Relaxed structures from a DFT study of SiHMe3 adsorbed on amorphous Al2O3 with 7.2 OH per nm²

They can include metastable forms and reference structures, such as a clean host or a free molecule. Learned potentials proposed many of the starting structures, and made any amorphous part.

A slab (Al36C3H24O61Si), relaxed in r2SCAN+rVV10 with the first 52 atoms held:
125
Lattice="10.3634 0 0 -0.0736 10.699 0 0 0 33" pbc="T T F"
H 0.559 4.656 5
H 9.607 0.713 5.199
H 5.632 10.403 5.731
O 0.467 5.129 5.829
O 9.748 10.666 5.761
H 9.216 6.821 6.071
O 5.081 10.394 6.52
H 5.85 3.325 6.611
H 1.074 0.032 6.696
O 8.667 6.339 6.703
O 9.895 2.857 6.856
O 7.309 9.059 6.923
O 7.394 1.112 7.008
O 5.21 2.731 7.013
O 2.407 3.369 7.13
Al 9.449 4.684 7.081
Al 1.776 5.05 7.104
O 2.843 6.349 7.106
Al 8.641 10.293 7.097
O 1.708 0.529 7.281
Al 1.059 2.227 7.485
Al 5.694 1.061 7.626
O 7.882 4.029 7.639
O 9.609 8.793 7.656
Al 5.698 9.097 7.78
Al 8.473 2.212 7.85
Al 8.071 7.673 7.858
O 3.776 9.044 8.201
Al 3.864 3.176 8.336
O 0.419 4.942 8.326
O 9.387 0.712 8.424
Al 3.141 7.388 8.432
O 4.031 1.361 8.509
O 6.329 7.542 8.528
Al 2.936 10.63 8.5
O 5.972 10.427 8.972
Al 6.879 4.149 9.114
O 0.801 2.328 9.245
O 5.134 4.168 9.174
Al 10.305 8.272 9.16
O 1.593 7.613 9.329
O 9.011 7.104 9.36
O 7.605 2.534 9.503
O 2.728 4.054 9.619
Al 0.226 0.58 9.739
O 4.096 6.629 9.674
Al 0.954 4.024 9.782
O 1.936 10.629 9.955
O 7.274 5.504 10.122
Al 5.875 6.843 10.183
O 9.971 9.604 10.252
Al 4.009 4.947 10.604
Al 5.89 10.12 10.639
Al 8.892 5.935 10.7
O 10.055 4.546 10.955
Al 8.016 1.817 11.089
Al 1.985 7.269 11.082
O 9.745 1.327 11.218
O 6.374 8.447 11.19
O 4.39 10.533 11.492
O 6.891 0.55 11.576
O 2.474 5.652 11.567
O 5.234 5.972 11.622
O 0.262 7.422 11.661
Al 2.555 10.397 11.688
O 4.511 3.569 11.767
Al 10.097 9.126 11.899
O 2.732 8.533 12.061
O 7.628 3.12 12.183
O 2.303 1.433 12.303
O 8.61 5.93 12.51
O 0.881 10.226 12.536
Al 0.408 1.208 12.718
Al 3.486 2.586 12.827
Al 6.006 3.335 12.78
Al 9.675 4.364 12.811
Al 7.062 8.505 12.87
Al 5.346 0.233 13.035
O 8.813 8.624 12.965
Al 2.264 5.36 13.309
Al 5.122 6.143 13.326
O 0.299 2.917 13.352
O 5.066 1.91 13.489
O 0.545 5.516 13.537
Al 9.953 7.041 13.46
H 1.244 3.253 13.671
O 2.621 3.744 13.786
O 6.486 7.145 13.804
O 6.618 9.988 13.783
O 9.418 0.918 13.947
O 6.037 4.715 13.919
O 3.486 6.573 13.881
Al 2.841 8.342 13.934
O 3.875 9.986 13.886
Al 7.634 5.629 14.089
O 0.973 8.049 14.171
O 8.646 4.14 14.339
Al 8.046 10.644 14.652
H 3.851 10.137 14.846
Al 9.15 2.512 14.857
O 8.848 6.737 14.943
H 0.808 8.416 15.048
O 7.596 1.551 15.345
H 8.565 7.582 15.35
H 2.305 1.213 15.352
O 2.99 8.619 15.695
O 8.495 9.41 15.79
H 5.115 1.252 15.93
H 7.001 1.72 16.077
O 10.068 2.549 16.314
H 2.965 7.861 16.278
H 3.714 3.765 16.384
H 8.947 9.662 16.597
Si 2.815 1.495 16.731
H 10.257 3.406 16.694
C 4.584 0.853 16.798
H 2.003 3.859 16.771
H 4.573 10.461 16.786
C 2.93 3.342 17.017
H 5.082 1.207 17.706
H 1.695 10.229 17.755
H 0.736 0.97 17.939
C 1.76 0.6 17.98
H 3.181 3.551 18.061
H 2.145 0.734 18.994

A slab (Al36C3H24O61Si), relaxed in r2SCAN+rVV10 with the first 52 atoms held:
125
Lattice="10.3634 0 0 -0.0736 10.699 0 0 0 33" pbc="T T F"
H 0.559 4.656 5
H 9.607 0.713 5.199
H 5.632 10.403 5.731
O 0.467 5.129 5.829
O 9.748 10.666 5.761
H 9.216 6.821 6.071
O 5.081 10.394 6.52
H 5.85 3.325 6.611
H 1.074 0.032 6.696
O 8.667 6.339 6.703
O 9.895 2.857 6.856
O 7.309 9.059 6.923
O 7.394 1.112 7.008
O 5.21 2.731 7.013
O 2.407 3.369 7.13
Al 9.449 4.684 7.081
Al 1.776 5.05 7.104
O 2.843 6.349 7.106
Al 8.641 10.293 7.097
O 1.708 0.529 7.281
Al 1.059 2.227 7.485
Al 5.694 1.061 7.626
O 7.882 4.029 7.639
O 9.609 8.793 7.656
Al 5.698 9.097 7.78
Al 8.473 2.212 7.85
Al 8.071 7.673 7.858
O 3.776 9.044 8.201
Al 3.864 3.176 8.336
O 0.419 4.942 8.326
O 9.387 0.712 8.424
Al 3.141 7.388 8.432
O 4.031 1.361 8.509
O 6.329 7.542 8.528
Al 2.936 10.63 8.5
O 5.972 10.427 8.972
Al 6.879 4.149 9.114
O 0.801 2.328 9.245
O 5.134 4.168 9.174
Al 10.305 8.272 9.16
O 1.593 7.613 9.329
O 9.011 7.104 9.36
O 7.605 2.534 9.503
O 2.728 4.054 9.619
Al 0.226 0.58 9.739
O 4.096 6.629 9.674
Al 0.954 4.024 9.782
O 1.936 10.629 9.955
O 7.274 5.504 10.122
Al 5.875 6.843 10.183
O 9.971 9.604 10.252
Al 4.009 4.947 10.604
Al 5.892 10.121 10.642
Al 8.888 5.938 10.712
O 10.049 4.544 10.953
Al 8.022 1.818 11.086
Al 1.989 7.265 11.079
O 9.749 1.328 11.213
O 6.373 8.446 11.194
O 4.392 10.536 11.497
O 6.889 0.559 11.578
O 2.478 5.648 11.567
O 5.233 5.974 11.62
O 0.263 7.418 11.653
Al 2.557 10.398 11.684
O 4.52 3.562 11.761
Al 10.098 9.123 11.897
O 2.738 8.533 12.053
O 7.655 3.124 12.187
O 2.312 1.431 12.326
O 8.6 5.926 12.53
O 0.886 10.224 12.529
Al 0.406 1.203 12.711
Al 3.5 2.591 12.832
Al 6.023 3.336 12.772
Al 9.64 4.354 12.811
Al 7.064 8.488 12.875
Al 5.353 0.234 13.038
O 8.813 8.63 12.957
Al 2.266 5.352 13.308
Al 5.136 6.137 13.324
O 0.294 2.91 13.355
Al 9.959 7.024 13.439
O 5.079 1.912 13.497
O 0.545 5.496 13.524
H 1.23 3.252 13.661
O 2.635 3.74 13.807
O 6.486 7.144 13.833
O 6.619 9.979 13.782
O 9.418 0.905 13.93
O 6.035 4.704 13.908
O 3.493 6.569 13.877
Al 2.846 8.337 13.92
O 3.889 9.986 13.899
O 0.987 8.035 14.145
Al 7.632 5.627 14.202
O 8.655 4.128 14.363
Al 8.053 10.632 14.635
Al 9.163 2.498 14.865
O 8.909 6.77 14.934
H 3.883 10.07 14.869
H 0.83 8.363 15.039
O 7.607 1.537 15.335
H 8.627 7.612 15.347
O 2.973 8.637 15.682
O 8.484 9.42 15.807
H 6.966 1.764 16.009
H 7.144 5.572 16.116
O 10.061 2.473 16.333
H 2.951 7.891 16.28
H 4.149 5.784 16.402
H 0.346 3.155 16.504
H 9.037 9.696 16.54
H 5.602 3.125 16.663
H 4.915 7.281 16.946
C 4.751 6.231 17.197
Si 6.372 5.341 17.378
C 6.145 3.498 17.537
H 7.117 3.005 17.623
H 4.178 6.184 18.127
H 5.561 3.247 18.425
H 7.601 7.116 18.572
C 7.433 6.05 18.733
H 8.405 5.554 18.764
H 6.959 5.927 19.71

A slab (Al36C3H24O61Si), relaxed in r2SCAN+rVV10 with the first 52 atoms held:
125
Lattice="10.3634 0 0 -0.0736 10.699 0 0 0 33" pbc="T T F"
H 0.559 4.656 5
H 9.607 0.713 5.199
H 5.632 10.403 5.731
O 0.467 5.129 5.829
O 9.748 10.666 5.761
H 9.216 6.821 6.071
O 5.081 10.394 6.52
H 5.85 3.325 6.611
H 1.074 0.032 6.696
O 8.667 6.339 6.703
O 9.895 2.857 6.856
O 7.309 9.059 6.923
O 7.394 1.112 7.008
O 5.21 2.731 7.013
O 2.407 3.369 7.13
Al 9.449 4.684 7.081
Al 1.776 5.05 7.104
O 2.843 6.349 7.106
Al 8.641 10.293 7.097
O 1.708 0.529 7.281
Al 1.059 2.227 7.485
Al 5.694 1.061 7.626
O 7.882 4.029 7.639
O 9.609 8.793 7.656
Al 5.698 9.097 7.78
Al 8.473 2.212 7.85
Al 8.071 7.673 7.858
O 3.776 9.044 8.201
Al 3.864 3.176 8.336
O 0.419 4.942 8.326
O 9.387 0.712 8.424
Al 3.141 7.388 8.432
O 4.031 1.361 8.509
O 6.329 7.542 8.528
Al 2.936 10.63 8.5
O 5.972 10.427 8.972
Al 6.879 4.149 9.114
O 0.801 2.328 9.245
O 5.134 4.168 9.174
Al 10.305 8.272 9.16
O 1.593 7.613 9.329
O 9.011 7.104 9.36
O 7.605 2.534 9.503
O 2.728 4.054 9.619
Al 0.226 0.58 9.739
O 4.096 6.629 9.674
Al 0.954 4.024 9.782
O 1.936 10.629 9.955
O 7.274 5.504 10.122
Al 5.875 6.843 10.183
O 9.971 9.604 10.252
Al 4.009 4.947 10.604
Al 5.893 10.12 10.642
Al 8.888 5.938 10.712
O 10.049 4.545 10.953
Al 8.022 1.818 11.086
Al 1.988 7.265 11.079
O 9.749 1.328 11.213
O 6.373 8.445 11.194
O 4.392 10.536 11.496
O 6.89 0.559 11.578
O 2.478 5.648 11.568
O 5.234 5.974 11.62
O 0.262 7.417 11.654
Al 2.558 10.397 11.685
O 4.52 3.562 11.761
Al 10.097 9.123 11.897
O 2.737 8.532 12.053
O 7.655 3.124 12.186
O 2.312 1.43 12.326
O 8.599 5.926 12.53
O 0.886 10.223 12.528
Al 0.407 1.202 12.712
Al 3.499 2.591 12.832
Al 6.022 3.336 12.771
Al 9.64 4.353 12.811
Al 7.062 8.486 12.875
Al 5.352 0.234 13.037
O 8.812 8.629 12.958
Al 2.265 5.352 13.309
Al 5.135 6.136 13.324
O 0.294 2.91 13.353
Al 9.957 7.023 13.44
O 5.079 1.912 13.498
O 0.544 5.496 13.524
H 1.229 3.252 13.661
O 2.636 3.741 13.807
O 6.485 7.143 13.834
O 6.617 9.977 13.78
O 9.42 0.903 13.931
O 6.033 4.703 13.909
O 3.493 6.57 13.878
Al 2.844 8.338 13.92
O 3.886 9.989 13.896
O 0.986 8.034 14.146
Al 7.631 5.625 14.202
O 8.654 4.127 14.362
Al 8.052 10.63 14.631
Al 9.161 2.496 14.864
O 8.906 6.769 14.936
H 3.876 10.074 14.866
H 0.835 8.352 15.045
O 7.604 1.535 15.326
H 8.624 7.611 15.349
O 2.967 8.644 15.681
O 8.481 9.418 15.805
H 6.933 1.772 15.967
H 7.156 5.546 16.143
O 10.06 2.471 16.331
H 2.982 7.901 16.283
H 4.146 5.853 16.361
H 5.52 3.128 16.506
H 0.333 3.162 16.511
H 9.028 9.696 16.542
H 4.959 7.301 16.966
C 4.749 6.251 17.18
C 6.003 3.451 17.433
Si 6.326 5.286 17.364
H 6.94 2.909 17.59
H 4.157 6.197 18.098
H 5.334 3.203 18.26
H 7.581 6.938 18.703
H 8.311 5.334 18.834
C 7.362 5.873 18.794
H 6.844 5.716 19.743

A slab (Al36C3H24O61Si), relaxed in r2SCAN+rVV10 with the first 52 atoms held:
125
Lattice="10.3634 0 0 -0.0736 10.699 0 0 0 33" pbc="T T F"
H 0.559 4.656 5
H 9.607 0.713 5.199
H 5.632 10.403 5.731
O 0.467 5.129 5.829
O 9.748 10.666 5.761
H 9.216 6.821 6.071
O 5.081 10.394 6.52
H 5.85 3.325 6.611
H 1.074 0.032 6.696
O 8.667 6.339 6.703
O 9.895 2.857 6.856
O 7.309 9.059 6.923
O 7.394 1.112 7.008
O 5.21 2.731 7.013
O 2.407 3.369 7.13
Al 9.449 4.684 7.081
Al 1.776 5.05 7.104
O 2.843 6.349 7.106
Al 8.641 10.293 7.097
O 1.708 0.529 7.281
Al 1.059 2.227 7.485
Al 5.694 1.061 7.626
O 7.882 4.029 7.639
O 9.609 8.793 7.656
Al 5.698 9.097 7.78
Al 8.473 2.212 7.85
Al 8.071 7.673 7.858
O 3.776 9.044 8.201
Al 3.864 3.176 8.336
O 0.419 4.942 8.326
O 9.387 0.712 8.424
Al 3.141 7.388 8.432
O 4.031 1.361 8.509
O 6.329 7.542 8.528
Al 2.936 10.63 8.5
O 5.972 10.427 8.972
Al 6.879 4.149 9.114
O 0.801 2.328 9.245
O 5.134 4.168 9.174
Al 10.305 8.272 9.16
O 1.593 7.613 9.329
O 9.011 7.104 9.36
O 7.605 2.534 9.503
O 2.728 4.054 9.619
Al 0.226 0.58 9.739
O 4.096 6.629 9.674
Al 0.954 4.024 9.782
O 1.936 10.629 9.955
O 7.274 5.504 10.122
Al 5.875 6.843 10.183
O 9.971 9.604 10.252
Al 4.009 4.947 10.604
Al 5.891 10.119 10.639
Al 8.892 5.934 10.7
O 10.055 4.547 10.955
Al 8.015 1.817 11.089
Al 1.986 7.27 11.082
O 9.744 1.329 11.216
O 6.375 8.447 11.19
O 4.392 10.535 11.489
O 6.892 0.549 11.578
O 2.474 5.652 11.567
O 5.234 5.972 11.622
O 0.263 7.422 11.663
Al 2.557 10.4 11.692
O 4.508 3.57 11.767
Al 10.097 9.127 11.899
O 2.732 8.534 12.061
O 7.625 3.123 12.177
O 2.304 1.437 12.306
O 8.611 5.93 12.511
O 0.88 10.228 12.538
Al 0.405 1.21 12.716
Al 3.487 2.589 12.832
Al 6.006 3.339 12.776
Al 9.675 4.362 12.81
Al 7.061 8.505 12.87
Al 5.348 0.237 13.032
O 8.813 8.627 12.967
O 0.305 2.919 13.345
Al 2.266 5.361 13.309
Al 5.122 6.145 13.326
O 5.07 1.913 13.489
O 0.547 5.515 13.538
Al 9.954 7.04 13.461
H 1.241 3.251 13.668
O 2.633 3.75 13.8
O 6.487 7.145 13.805
O 6.614 9.988 13.787
O 9.404 0.926 13.935
O 6.038 4.716 13.918
O 3.486 6.576 13.88
Al 2.841 8.345 13.934
O 3.857 10.007 13.876
Al 7.635 5.628 14.09
O 0.973 8.051 14.174
O 8.645 4.133 14.335
Al 8.049 10.638 14.65
H 3.817 10.176 14.831
Al 9.143 2.509 14.868
O 8.85 6.733 14.942
H 0.792 8.441 15.038
H 2.231 1.211 15.415
O 7.612 1.533 15.38
H 8.571 7.578 15.353
O 3.008 8.627 15.689
O 8.519 9.401 15.778
H 5.033 1.471 15.982
H 6.999 1.701 16.098
O 10.081 2.552 16.311
H 2.962 7.875 16.279
H 2.723 3.873 16.366
H 0.146 3.381 16.524
H 8.933 9.655 16.604
H 4.623 10.556 16.665
C 4.547 0.932 16.801
Si 2.73 1.432 16.81
C 2.683 3.253 17.264
H 5.023 1.216 17.744
H 1.739 10.029 17.695
H 1.784 3.505 17.83
H 3.542 3.511 17.888
C 1.745 0.379 17.99
H 0.701 0.697 17.969
H 2.115 0.471 19.014
